Relaxed structures from a DFT study of Ru(tmm)(CO)2 adsorbed on Ru/Si-terminated CsCl-type RuSi(110)

They can include metastable forms and reference structures, such as a clean host or a free molecule. Learned potentials proposed many of the starting structures, and made any amorphous part.

A slab (C6H6O2Ru33Si32), relaxed in rev-vdW-DF2 with the first 32 atoms held:
79
Lattice="10.1525 0 0 -3.3842 9.5719 0 0 0 25" pbc="T T F"
Ru 0.846 1.196 6
Si 3.384 1.196 6
Ru 5.922 1.196 6
Si 8.46 1.196 6
Si 0 3.59 6
Ru 2.538 3.59 6
Si 5.076 3.59 6
Ru 7.614 3.59 6
Ru -0.846 5.982 6
Si 1.692 5.982 6
Ru 4.23 5.982 6
Si 6.768 5.982 6
Si -1.692 8.375 6
Ru 0.846 8.375 6
Si 3.384 8.375 6
Ru 5.922 8.375 6
Si 0 0 8.072
Ru 2.538 0 8.072
Si 5.076 0 8.072
Ru 7.614 0 8.072
Ru -0.846 2.393 8.072
Si 1.692 2.393 8.072
Ru 4.23 2.393 8.072
Si 6.768 2.393 8.072
Si -1.692 4.786 8.072
Ru 0.846 4.786 8.072
Si 3.384 4.786 8.072
Ru 5.922 4.786 8.072
Ru -2.538 7.179 8.072
Si 0 7.179 8.072
Ru 2.538 7.179 8.072
Si 5.076 7.179 8.072
Ru 0.843 1.201 10.088
Ru 5.89 1.21 10.108
Ru 2.58 3.566 10.115
Ru 7.614 3.583 10.09
Ru -0.846 5.987 10.076
Ru 4.191 6.007 10.13
Ru 0.873 8.358 10.115
Ru 5.923 8.367 10.089
Si 3.379 1.183 10.196
Si 8.468 1.203 10.174
Si -0.008 3.583 10.17
Si 5.093 3.588 10.22
Si 1.683 5.978 10.196
Si 6.779 5.986 10.169
Si -1.692 8.382 10.172
Si 3.392 8.389 10.191
Ru 2.512 0.005 12.116
Ru 7.639 0.025 12.105
Ru -0.847 2.405 12.134
Ru 0.822 4.757 12.098
Ru 5.942 4.826 12.112
Ru -2.507 7.186 12.114
Si 5.067 0.011 12.23
Si 1.672 2.387 12.246
Si 6.778 2.416 12.241
Si 3.342 4.717 12.213
Si -0.012 7.17 12.246
Si 0.004 0.025 12.283
Ru 4.242 2.383 12.252
Si 8.453 4.794 12.279
Ru 2.472 7.232 12.254
Si 5.139 7.237 12.282
Ru 4.22 6.02 14.182
C 2.501 7.13 14.359
C 4.007 2.644 14.467
H 3.026 2.236 14.739
H 4.778 1.945 14.823
H 6.352 4.061 14.783
C 4.214 3.95 15.161
O 1.823 7.561 15.22
C 5.509 4.545 15.284
C 5.061 7.267 15.322
H 2.119 4.396 15.518
C 3.147 4.714 15.711
O 5.59 8.034 16.01
H 5.777 5.043 16.218
H 3.297 5.3 16.619

A slab (C6H6O2Ru33Si32), relaxed in rev-vdW-DF2 with the first 32 atoms held:
79
Lattice="10.1525 0 0 -3.3842 9.5719 0 0 0 25" pbc="T T F"
Ru 0.846 1.196 6
Si 3.384 1.196 6
Ru 5.922 1.196 6
Si 8.46 1.196 6
Si 0 3.59 6
Ru 2.538 3.59 6
Si 5.076 3.59 6
Ru 7.614 3.59 6
Ru -0.846 5.982 6
Si 1.692 5.982 6
Ru 4.23 5.982 6
Si 6.768 5.982 6
Si -1.692 8.375 6
Ru 0.846 8.375 6
Si 3.384 8.375 6
Ru 5.922 8.375 6
Si 0 0 8.072
Ru 2.538 0 8.072
Si 5.076 0 8.072
Ru 7.614 0 8.072
Ru -0.846 2.393 8.072
Si 1.692 2.393 8.072
Ru 4.23 2.393 8.072
Si 6.768 2.393 8.072
Si -1.692 4.786 8.072
Ru 0.846 4.786 8.072
Si 3.384 4.786 8.072
Ru 5.922 4.786 8.072
Ru -2.538 7.179 8.072
Si 0 7.179 8.072
Ru 2.538 7.179 8.072
Si 5.076 7.179 8.072
Ru 0.817 1.215 10.128
Ru 5.931 1.201 10.073
Ru 2.513 3.608 10.101
Ru 7.653 3.58 10.14
Ru 4.224 5.993 10.081
Ru 0.835 8.372 10.081
Ru 5.954 8.365 10.099
Si 3.389 1.192 10.173
Si 8.457 1.188 10.201
Si 0.004 3.583 10.211
Si 5.064 3.579 10.161
Ru -0.847 5.978 10.155
Si 1.703 5.998 10.186
Si 6.747 5.991 10.204
Si -1.686 8.392 10.202
Si 3.38 8.381 10.162
Ru 4.247 2.375 12.113
Ru 5.861 4.756 12.102
Ru 2.531 7.214 12.117
Ru -0.817 9.568 12.13
Ru 4.21 9.551 12.11
Si 1.757 2.345 12.239
Si 6.757 2.356 12.229
Ru 0.96 4.728 12.249
Si 8.373 4.849 12.176
Si 0.003 7.16 12.219
Si 5.045 7.161 12.235
Ru 7.567 7.193 12.246
Si 6.754 9.568 12.246
Si 5.083 0.017 12.308
Ru -0.797 2.362 12.285
Si 3.405 4.786 12.27
Ru -0.933 4.432 14.271
C 1.077 4.545 14.305
C 9.114 2.453 14.408
C 7.363 7.104 14.491
H 6.287 7.101 14.708
H -2.373 8.071 14.803
O 1.858 4.483 15.191
H 6.435 4.509 15.172
O 9.06 1.66 15.282
C 8.02 6.018 15.273
H -0.183 6.998 15.376
C 7.437 4.74 15.545
C -0.766 6.115 15.65
H 7.718 4.219 16.465
H -0.413 5.576 16.536

A slab (C6H6O2Ru33Si32), relaxed in rev-vdW-DF2 with the first 32 atoms held:
79
Lattice="10.1525 0 0 -3.3842 9.5719 0 0 0 25" pbc="T T F"
Ru 0.846 1.196 6
Si 3.384 1.196 6
Ru 5.922 1.196 6
Si 8.46 1.196 6
Si 0 3.59 6
Ru 2.538 3.59 6
Si 5.076 3.59 6
Ru 7.614 3.59 6
Ru -0.846 5.982 6
Si 1.692 5.982 6
Ru 4.23 5.982 6
Si 6.768 5.982 6
Si -1.692 8.375 6
Ru 0.846 8.375 6
Si 3.384 8.375 6
Ru 5.922 8.375 6
Si 0 0 8.072
Ru 2.538 0 8.072
Si 5.076 0 8.072
Ru 7.614 0 8.072
Ru -0.846 2.393 8.072
Si 1.692 2.393 8.072
Ru 4.23 2.393 8.072
Si 6.768 2.393 8.072
Si -1.692 4.786 8.072
Ru 0.846 4.786 8.072
Si 3.384 4.786 8.072
Ru 5.922 4.786 8.072
Ru -2.538 7.179 8.072
Si 0 7.179 8.072
Ru 2.538 7.179 8.072
Si 5.076 7.179 8.072
Ru 0.807 1.218 10.111
Ru 5.919 1.191 10.07
Ru 2.524 3.595 10.105
Ru 7.616 3.591 10.094
Ru 4.264 5.953 10.111
Ru 0.84 8.367 10.088
Ru 5.932 8.365 10.105
Si 3.381 1.202 10.165
Si 8.453 1.183 10.186
Si 0.01 3.58 10.235
Si 5.066 3.578 10.186
Ru -0.846 5.982 10.157
Si 1.716 5.991 10.185
Si 6.756 5.988 10.234
Si -1.692 8.401 10.185
Si 3.391 8.375 10.165
Ru 2.548 0.037 12.105
Ru 4.238 2.363 12.115
Ru 2.569 7.201 12.105
Ru 4.2 9.57 12.115
Si -0.013 0.047 12.246
Si 6.752 2.37 12.163
Ru 9.236 2.403 12.212
Ru 5.955 4.723 12.211
Ru 0.953 4.766 12.214
Si 3.433 4.789 12.246
Si 8.44 4.757 12.183
Si 0.058 7.262 12.231
Ru 7.56 7.272 12.212
Si 1.684 2.395 12.271
Si 5.08 7.171 12.271
Si 1.688 9.565 12.279
Ru -0.919 5.878 14.034
C 8.643 2.808 14.353
C 6.535 4.298 14.353
C 0.815 4.961 14.402
C -2.359 7.209 14.403
H 8.027 1.957 14.687
H 5.937 3.435 14.688
H -0.52 2.714 14.821
C 7.972 4.094 14.75
H 6.118 5.201 14.819
O 1.588 4.661 15.237
O 7.254 7.841 15.236
C -1.645 4.853 15.836
H -0.81 4.439 16.405
H 7.838 5.502 16.403

A slab (C6H6O2Ru33Si32), relaxed in rev-vdW-DF2 with the first 32 atoms held:
79
Lattice="10.1525 0 0 -3.3842 9.5719 0 0 0 25" pbc="T T F"
Ru 0.846 1.196 6
Si 3.384 1.196 6
Ru 5.922 1.196 6
Si 8.46 1.196 6
Si 0 3.59 6
Ru 2.538 3.59 6
Si 5.076 3.59 6
Ru 7.614 3.59 6
Ru -0.846 5.982 6
Si 1.692 5.982 6
Ru 4.23 5.982 6
Si 6.768 5.982 6
Si -1.692 8.375 6
Ru 0.846 8.375 6
Si 3.384 8.375 6
Ru 5.922 8.375 6
Si 0 0 8.072
Ru 2.538 0 8.072
Si 5.076 0 8.072
Ru 7.614 0 8.072
Ru -0.846 2.393 8.072
Si 1.692 2.393 8.072
Ru 4.23 2.393 8.072
Si 6.768 2.393 8.072
Si -1.692 4.786 8.072
Ru 0.846 4.786 8.072
Si 3.384 4.786 8.072
Ru 5.922 4.786 8.072
Ru -2.538 7.179 8.072
Si 0 7.179 8.072
Ru 2.538 7.179 8.072
Si 5.076 7.179 8.072
Ru 5.924 1.187 10.082
Ru 2.541 3.588 10.092
Ru 7.606 3.601 10.066
Ru -0.868 6.004 10.106
Ru 4.234 5.985 10.081
Ru 0.821 8.396 10.131
Ru 5.958 8.362 10.12
Ru 0.885 1.179 10.156
Si 3.393 1.191 10.212
Si 8.442 1.188 10.176
Si -0.015 3.597 10.183
Si 5.078 3.593 10.153
Si 1.702 5.966 10.186
Si 6.753 5.971 10.183
Si 3.391 8.366 10.18
Si -1.688 8.392 10.277
Ru 4.284 2.417 12.112
Ru 9.229 2.416 12.112
Ru 0.837 4.764 12.129
Ru 5.907 4.767 12.113
Ru 2.564 7.165 12.121
Ru 4.204 9.545 12.123
Si 10.108 0.014 12.235
Si 1.807 2.432 12.186
Si 6.789 2.384 12.25
Si 8.444 4.783 12.218
Si 0.046 7.131 12.159
Ru 7.603 7.164 12.241
Si 5.08 0.011 12.259
Si 3.388 4.812 12.3
Si 5.078 7.162 12.28
Ru -0.829 9.546 12.343
Ru 0.692 1.645 14.168
C -2.193 7.203 14.44
H 0.367 8.102 14.529
C -0.36 8.921 14.49
H -1.418 6.447 14.621
C -1.723 8.544 14.749
H 7.019 6.939 14.932
H 3.38 0.247 15.004
C -0.763 2.491 15.015
C 1.958 2.487 15.263
C -2.61 9.478 15.433
O 8.565 3.023 15.633
H 6.524 9.094 15.58
O 2.719 3.05 15.931
H 1.207 0.231 16.389

A slab (C6H6O2Ru33Si32), relaxed in rev-vdW-DF2 with the first 32 atoms held:
79
Lattice="10.1525 0 0 -3.3842 9.5719 0 0 0 25" pbc="T T F"
Ru 0.846 1.196 6
Si 3.384 1.196 6
Ru 5.922 1.196 6
Si 8.46 1.196 6
Si 0 3.59 6
Ru 2.538 3.59 6
Si 5.076 3.59 6
Ru 7.614 3.59 6
Ru -0.846 5.982 6
Si 1.692 5.982 6
Ru 4.23 5.982 6
Si 6.768 5.982 6
Si -1.692 8.375 6
Ru 0.846 8.375 6
Si 3.384 8.375 6
Ru 5.922 8.375 6
Si 0 0 8.072
Ru 2.538 0 8.072
Si 5.076 0 8.072
Ru 7.614 0 8.072
Ru -0.846 2.393 8.072
Si 1.692 2.393 8.072
Ru 4.23 2.393 8.072
Si 6.768 2.393 8.072
Si -1.692 4.786 8.072
Ru 0.846 4.786 8.072
Si 3.384 4.786 8.072
Ru 5.922 4.786 8.072
Ru -2.538 7.179 8.072
Si 0 7.179 8.072
Ru 2.538 7.179 8.072
Si 5.076 7.179 8.072
Ru 0.825 1.206 10.105
Ru 2.567 3.563 10.102
Ru 7.653 3.573 10.123
Ru -0.851 5.977 10.075
Ru 4.237 5.982 10.097
Ru 0.861 8.379 10.08
Ru 5.877 8.398 10.124
Si 3.368 1.166 10.184
Ru 5.919 1.207 10.153
Si 0.018 3.605 10.182
Si 5.074 3.606 10.179
Si 1.688 5.987 10.162
Si 6.766 5.977 10.189
Si -1.686 8.351 10.169
Si 3.368 8.368 10.215
Si 8.461 1.183 10.258
Si 6.845 2.443 12.112
Ru 0.848 4.817 12.105
Ru 5.883 4.772 12.136
Ru 2.513 7.149 12.13
Ru 7.6 7.161 12.114
Ru -0.842 9.51 12.108
Si 1.67 2.408 12.205
Ru 4.107 2.398 12.249
Si 5.064 7.179 12.248
Si -3.35 9.539 12.19
Si 5.089 0.004 12.27
Ru 7.588 0.005 12.295
Ru -0.796 2.364 12.26
Si -1.667 4.809 12.27
Si 3.358 4.802 12.262
Si -0.032 7.162 12.323
Ru 6.039 2.174 14.242
C 4.029 2.269 14.285
C 4.844 9.329 14.422
C 9.349 2.034 14.477
H 5.842 8.869 14.483
H 0.164 1.556 14.692
C 8.25 1.139 14.9
H 4.111 8.696 14.936
H -0.844 3.013 14.971
C 6.126 3.825 15.071
O 3.267 2.174 15.187
O 6.214 4.829 15.651
C 7.319 1.554 15.889
H 6.706 0.775 16.361
H 7.607 2.379 16.543
